Relaxed surfaces of AlMg3Rh2 (Fd-3m)

Miller indices refer to the conventional cell with roughly a = 11.7 Å. A slab's termination, or an adsorbate's site, needn't be the most stable one. Unless it was free, the lattice is the bulk crystal's, which may come from another functional.

A (111) slab (16 Al, 48 Mg and 32 Rh atoms), relaxed in RPBE:
96
Lattice="8.3968 0 0 0 14.5437 0 0 0 28.0519" pbc="T T F"
Al 2.099 6.067 7.406
Mg 6.298 1.308 7.787
Mg 4.529 4.648 7.753
Mg 8.066 4.648 7.753
Mg 2.099 8.89 7.757
Mg 0.112 12.061 7.788
Mg 4.086 12.061 7.788
Rh 2.099 4.347 9.19
Rh 0.625 6.926 9.195
Rh 3.573 6.926 9.195
Mg 0.451 2.12 9.293
Mg 3.747 2.12 9.293
Mg 6.298 6.605 9.301
Mg 4.674 9.462 9.304
Mg 7.921 9.462 9.304
Rh 6.298 11.674 9.32
Mg 2.099 13.856 9.294
Rh 4.854 14.151 9.322
Rh 7.742 14.151 9.322
Rh 6.298 3.594 9.47
Rh 2.099 10.947 9.476
Al 4.201 4.851 10.604
Al 8.395 4.851 10.604
Al 2.099 8.503 10.614
Al 6.298 1.22 10.667
Al 0.024 12.099 10.672
Al 4.174 12.099 10.672
Rh 2.099 6.066 11.569
Rh 6.298 13.323 11.659
Mg 0.44 0.248 11.803
Mg 3.759 0.248 11.803
Mg 2.099 3.127 11.782
Mg 4.64 7.53 11.794
Mg 7.955 7.53 11.794
Mg 6.298 10.399 11.814
Rh 4.84 2.809 12.012
Rh 7.755 2.809 12.012
Rh 6.298 5.325 12.005
Rh 0.65 10.054 12.049
Rh 3.549 10.054 12.049
Rh 2.099 12.577 12.059
Mg 0.431 5.1 13.531
Mg 3.767 5.1 13.531
Mg 6.298 0.707 13.566
Mg 2.099 7.982 13.553
Mg 4.636 12.367 13.585
Mg 7.959 12.367 13.585
Al 6.298 3.644 14.006
Al 2.099 10.9 14.046
Mg 0.437 2.176 14.467
Mg 3.761 2.176 14.467
Mg 6.298 6.562 14.499
Mg 4.63 9.444 14.521
Mg 7.966 9.444 14.521
Mg 2.099 13.837 14.485
Rh 6.298 1.967 15.993
Rh 4.848 4.49 16.003
Rh 7.747 4.49 16.003
Rh 2.099 9.219 16.047
Rh 0.641 11.735 16.04
Rh 3.557 11.735 16.04
Mg 2.099 4.145 16.238
Mg 4.638 14.296 16.249
Mg 7.957 14.296 16.249
Mg 0.442 7.013 16.258
Mg 3.757 7.013 16.258
Mg 6.298 11.417 16.27
Rh 2.099 1.221 16.393
Rh 6.298 8.478 16.483
Al 4.223 2.445 17.38
Al 8.372 2.445 17.38
Al 6.298 6.041 17.438
Al 0.002 9.693 17.448
Al 4.196 9.693 17.448
Al 2.099 13.324 17.385
Rh 6.298 3.597 18.576
Rh 2.099 10.95 18.582
Rh 0.655 0.392 18.73
Rh 3.543 0.392 18.73
Rh 2.099 2.869 18.732
Mg 0.476 5.082 18.748
Mg 3.723 5.082 18.748
Mg 6.298 0.688 18.758
Mg 2.099 7.939 18.751
Mg 4.649 12.424 18.759
Mg 7.946 12.424 18.759
Rh 4.823 7.618 18.856
Rh 7.772 7.618 18.856
Rh 6.298 10.197 18.862
Mg 4.311 2.483 20.264
Mg 8.284 2.483 20.264
Mg 6.298 5.653 20.295
Mg 0.33 9.895 20.299
Mg 3.868 9.895 20.299
Mg 2.099 13.235 20.265
Al 6.298 8.477 20.646

A (111) slab with OH added as an adsorbate (16 Al, 1 H, 48 Mg, 1 O and 32 Rh atoms), relaxed in RPBE with the first 75 atoms held:
98
Lattice="8.3968 0 0 0 14.5437 0 0 0 28.0519" pbc="T T F"
Al 2.099 6.067 6.156
Mg 6.298 1.308 6.537
Mg 4.529 4.648 6.503
Mg 8.066 4.648 6.503
Mg 2.099 8.89 6.507
Mg 0.112 12.061 6.538
Mg 4.086 12.061 6.538
Rh 2.099 4.347 7.94
Rh 0.625 6.926 7.945
Rh 3.573 6.926 7.945
Mg 0.451 2.12 8.043
Mg 3.747 2.12 8.043
Mg 2.099 13.856 8.044
Mg 6.298 6.605 8.051
Mg 4.674 9.462 8.054
Mg 7.921 9.462 8.054
Rh 6.298 11.674 8.07
Rh 4.854 14.151 8.072
Rh 7.742 14.151 8.072
Rh 6.298 3.594 8.22
Rh 2.099 10.947 8.226
Al 6.298 1.22 9.417
Al 4.201 4.851 9.354
Al 8.395 4.851 9.354
Al 2.099 8.503 9.364
Al 0.024 12.099 9.422
Al 4.174 12.099 9.422
Rh 2.099 6.066 10.319
Rh 6.298 13.323 10.409
Mg 2.099 3.127 10.532
Mg 4.64 7.53 10.544
Mg 7.955 7.53 10.544
Mg 0.44 0.248 10.553
Mg 3.759 0.248 10.553
Mg 6.298 10.399 10.564
Rh 4.84 2.809 10.762
Rh 7.755 2.809 10.762
Rh 6.298 5.325 10.755
Rh 0.65 10.054 10.799
Rh 3.549 10.054 10.799
Rh 2.099 12.577 10.809
Mg 6.298 0.707 12.316
Mg 0.431 5.1 12.281
Mg 3.767 5.1 12.281
Mg 2.099 7.982 12.303
Mg 4.636 12.367 12.335
Mg 7.959 12.367 12.335
Al 6.298 3.644 12.756
Al 2.099 10.9 12.796
Mg 0.437 2.176 13.217
Mg 3.761 2.176 13.217
Mg 6.298 6.562 13.249
Mg 2.099 13.837 13.235
Mg 4.63 9.444 13.271
Mg 7.966 9.444 13.271
Rh 6.298 1.967 14.743
Rh 4.848 4.49 14.753
Rh 7.747 4.49 14.753
Rh 2.099 9.219 14.797
Rh 0.641 11.735 14.79
Rh 3.557 11.735 14.79
Mg 2.099 4.145 14.988
Mg 0.442 7.013 15.008
Mg 3.757 7.013 15.008
Mg 6.298 11.417 15.02
Mg 4.638 14.296 14.999
Mg 7.957 14.296 14.999
Rh 2.099 1.221 15.143
Rh 6.298 8.478 15.233
Al 4.223 2.445 16.13
Al 8.372 2.445 16.13
Al 2.099 13.324 16.135
Al 6.298 6.041 16.188
Al 0.002 9.693 16.198
Al 4.196 9.693 16.198
Rh 6.295 3.6 17.314
Rh 2.105 10.939 17.327
Rh 0.653 0.394 17.482
Rh 3.543 0.393 17.48
Mg 6.296 0.681 17.504
Rh 2.097 2.874 17.483
Mg 0.46 5.096 17.505
Mg 3.712 5.091 17.507
Mg 2.088 7.94 17.51
Mg 4.649 12.408 17.512
Mg 7.938 12.425 17.513
Rh 4.818 7.623 17.565
Rh 6.302 10.196 17.564
Rh 7.729 7.644 17.687
Mg 4.315 2.479 19.011
Mg 8.273 2.482 19.009
Mg 6.276 5.681 19.035
Mg 0.298 9.896 19.037
Mg 2.097 13.234 19.014
Mg 3.797 9.904 19.153
Al 6.175 8.539 19.447
O 5 9.241 20.731
H 5.382 9.913 21.321

A (111) slab with OH added as an adsorbate (16 Al, 1 H, 48 Mg, 1 O and 32 Rh atoms), relaxed in RPBE with the first 75 atoms held:
98
Lattice="8.3968 0 0 0 14.5437 0 0 0 28.0519" pbc="T T F"
Al 2.099 6.067 6.156
Mg 6.298 1.308 6.537
Mg 4.529 4.648 6.503
Mg 8.066 4.648 6.503
Mg 2.099 8.89 6.507
Mg 0.112 12.061 6.538
Mg 4.086 12.061 6.538
Rh 2.099 4.347 7.94
Rh 0.625 6.926 7.945
Rh 3.573 6.926 7.945
Mg 0.451 2.12 8.043
Mg 3.747 2.12 8.043
Mg 2.099 13.856 8.044
Mg 6.298 6.605 8.051
Mg 4.674 9.462 8.054
Mg 7.921 9.462 8.054
Rh 6.298 11.674 8.07
Rh 4.854 14.151 8.072
Rh 7.742 14.151 8.072
Rh 6.298 3.594 8.22
Rh 2.099 10.947 8.226
Al 6.298 1.22 9.417
Al 4.201 4.851 9.354
Al 8.395 4.851 9.354
Al 2.099 8.503 9.364
Al 0.024 12.099 9.422
Al 4.174 12.099 9.422
Rh 2.099 6.066 10.319
Rh 6.298 13.323 10.409
Mg 2.099 3.127 10.532
Mg 4.64 7.53 10.544
Mg 7.955 7.53 10.544
Mg 0.44 0.248 10.553
Mg 3.759 0.248 10.553
Mg 6.298 10.399 10.564
Rh 4.84 2.809 10.762
Rh 7.755 2.809 10.762
Rh 6.298 5.325 10.755
Rh 0.65 10.054 10.799
Rh 3.549 10.054 10.799
Rh 2.099 12.577 10.809
Mg 6.298 0.707 12.316
Mg 0.431 5.1 12.281
Mg 3.767 5.1 12.281
Mg 2.099 7.982 12.303
Mg 4.636 12.367 12.335
Mg 7.959 12.367 12.335
Al 6.298 3.644 12.756
Al 2.099 10.9 12.796
Mg 0.437 2.176 13.217
Mg 3.761 2.176 13.217
Mg 6.298 6.562 13.249
Mg 2.099 13.837 13.235
Mg 4.63 9.444 13.271
Mg 7.966 9.444 13.271
Rh 6.298 1.967 14.743
Rh 4.848 4.49 14.753
Rh 7.747 4.49 14.753
Rh 2.099 9.219 14.797
Rh 0.641 11.735 14.79
Rh 3.557 11.735 14.79
Mg 2.099 4.145 14.988
Mg 0.442 7.013 15.008
Mg 3.757 7.013 15.008
Mg 6.298 11.417 15.02
Mg 4.638 14.296 14.999
Mg 7.957 14.296 14.999
Rh 2.099 1.221 15.143
Rh 6.298 8.478 15.233
Al 4.223 2.445 16.13
Al 8.372 2.445 16.13
Al 2.099 13.324 16.135
Al 6.298 6.041 16.188
Al 0.002 9.693 16.198
Al 4.196 9.693 16.198
Rh 2.099 10.957 17.198
Rh 6.298 3.593 17.324
Mg 2.099 7.904 17.428
Rh 0.651 0.386 17.481
Rh 3.548 0.386 17.481
Mg 6.298 0.663 17.501
Rh 2.099 2.863 17.482
Mg 0.469 5.079 17.5
Mg 3.729 5.079 17.5
Mg 4.63 12.375 17.533
Mg 7.965 12.376 17.533
Rh 4.82 7.62 17.602
Rh 7.775 7.62 17.602
Rh 6.298 10.185 17.6
Mg 4.322 2.475 19.009
Mg 8.273 2.475 19.009
Mg 6.298 5.679 19.035
Mg 2.099 13.22 19
Mg 0.538 9.807 19.206
Mg 3.659 9.808 19.207
Al 6.297 8.516 19.374
O 2.098 9.609 20.48
H 2.098 8.981 21.219
